Relaxed structures: In0.125Ga0.875As/In0.0625Al0.3125Ga0.625As on In0.125Al0.875As(001)

Each layer is strained to the substrate's lattice, and an alloy is one quasirandom cell.

Bulk In0.0625Al0.3125Ga0.625As, strained in its (001) plane (In0.0625Al0.3125Ga0.625As), relaxed in r2SCAN+rVV10:
{"group": "Pm", "cell": {"a": 8.086, "b": 8.086, "c": 11.304, "beta": 90.0}, "sites": [["Al", "1a", 0.0004, 0, 0.0625], ["Al", "1a", 0.5007, 0, 0.5633], ["Al", "1b", 0.9994, 0.5, 0.5619], ["Al", "2c", 0.2522, 0.2518, 0.3101], ["As", "1a", 0.2502, 0, 0.1875], ["As", "1a", 0.2617, 0, 0.6948], ["As", "1a", 0.7388, 0, 0.6951], ["As", "1a", 0.75, 0, 0.1872], ["As", "1b", 0.2497, 0.5, 0.6872], ["As", "1b", 0.2515, 0.5, 0.1856], ["As", "1b", 0.7484, 0.5, 0.1852], ["As", "1b", 0.7501, 0.5, 0.6876], ["As", "2c", 0.0001, 0.2617, 0.4298], ["As", "2c", 0.4997, 0.2498, 0.4377], ["As", "2c", 0.5001, 0.2516, 0.9396], ["As", "2c", 0.9999, 0.25, 0.9378], ["Ga", "1a", 0.5001, 0, 0.0627], ["Ga", "1b", 0.0001, 0.5, 0.062], ["Ga", "1b", 0.4998, 0.5, 0.0624], ["Ga", "1b", 0.5003, 0.5, 0.5627], ["Ga", "2c", 0.2519, 0.2523, 0.8148], ["Ga", "2c", 0.7474, 0.2519, 0.3103], ["Ga", "2c", 0.7482, 0.2523, 0.8149], ["In", "1a", 0.9999, 0, 0.5625]]}

A superlattice of the two layers (8 Al, 48 As, 35 Ga and 5 In atoms), relaxed in r2SCAN:
96
Lattice="8.0865 0 0 0 8.0865 0 0 0 34.0451" pbc="T T T"
Ga 0.019 4.064 0.686
Ga 4.029 4.062 0.696
In 0.023 8.073 0.695
Ga 4.025 8.067 0.7
As 2.022 4.044 2.143
As 6.07 4.134 2.057
As 5.974 7.992 2.141
As 2.114 0.003 2.229
Ga 2.039 2.04 3.597
In 6.054 2.041 3.583
Ga 2.037 6.049 3.59
Ga 6.05 6.045 3.582
As 4.045 6.049 5.01
As 8.085 6.064 4.987
As 0.09 2.022 5.069
As 3.957 2.031 5.092
Ga 0.016 4.059 6.431
Ga 4.03 4.057 6.432
Ga 0.015 8.07 6.433
Ga 4.029 8.068 6.436
As 6.065 -0.001 7.831
As 6.052 4.043 7.808
As 2.036 4.057 7.83
As 2.022 8.073 7.854
Ga 2.038 2.037 9.23
Ga 6.048 2.037 9.229
Ga 6.046 6.05 9.226
Ga 2.036 6.05 9.228
As 0.001 2.111 10.591
As 0.01 5.977 10.569
As 4.042 2.02 10.674
As 4.027 6.065 10.652
Ga 0.019 4.06 12.064
Ga 4.029 4.058 12.071
In 0.02 8.074 12.075
Ga 4.024 8.07 12.079
As 6.069 4.135 13.431
As 2.024 4.045 13.518
As 5.972 7.991 13.519
As 2.113 0.003 13.607
Ga 2.039 2.042 14.97
In 6.055 2.042 14.958
Ga 2.036 6.048 14.967
Ga 6.049 6.043 14.96
As 4.044 6.049 16.388
As 8.084 6.066 16.366
As 0.092 2.02 16.45
As 3.958 2.032 16.469
Ga 0.016 4.059 17.805
Ga 4.027 4.058 17.811
Al 0.018 8.071 17.811
Ga 4.028 8.07 17.813
As 6.052 4.046 19.181
As 2.033 4.064 19.221
As 2.021 8.067 19.241
As 6.065 8.083 19.201
Al 2.039 2.036 20.599
Ga 6.044 2.036 20.595
Al 2.038 6.051 20.629
Ga 6.043 6.05 20.603
As 8.086 2.116 21.949
As 4.041 2.02 22.039
As 8.08 5.97 21.962
As 4.047 6.067 22.052
Al 8.078 4.04 23.445
Al 4.051 0.002 23.461
In 8.083 0.002 23.451
Ga 4.047 4.041 23.456
As 2.115 0 24.944
As 2.017 4.043 24.859
As 6.066 4.042 24.866
As 5.975 0.001 24.95
Ga 2.035 2.04 26.3
Ga 6.051 2.04 26.301
Ga 2.035 6.047 26.3
Ga 6.051 6.046 26.301
As 4.045 2.034 27.708
As 8.084 2.021 27.689
As 4.044 6.053 27.711
As 8.085 6.065 27.692
Al 0 0.002 29.098
Ga 4.045 0.002 29.101
Ga 4.043 4.041 29.095
Ga 8.085 4.041 29.092
As 2.02 0.009 30.503
As 6.066 0.003 30.513
As 2.034 4.035 30.481
As 6.05 4.041 30.49
Al 2.039 2.037 31.898
Ga 6.045 2.037 31.912
Ga 6.043 6.05 31.899
Al 2.037 6.051 31.863
As 0.019 5.975 33.223
As 4.036 2.021 33.348
As 0.005 2.115 33.261
As 4.017 6.065 33.311
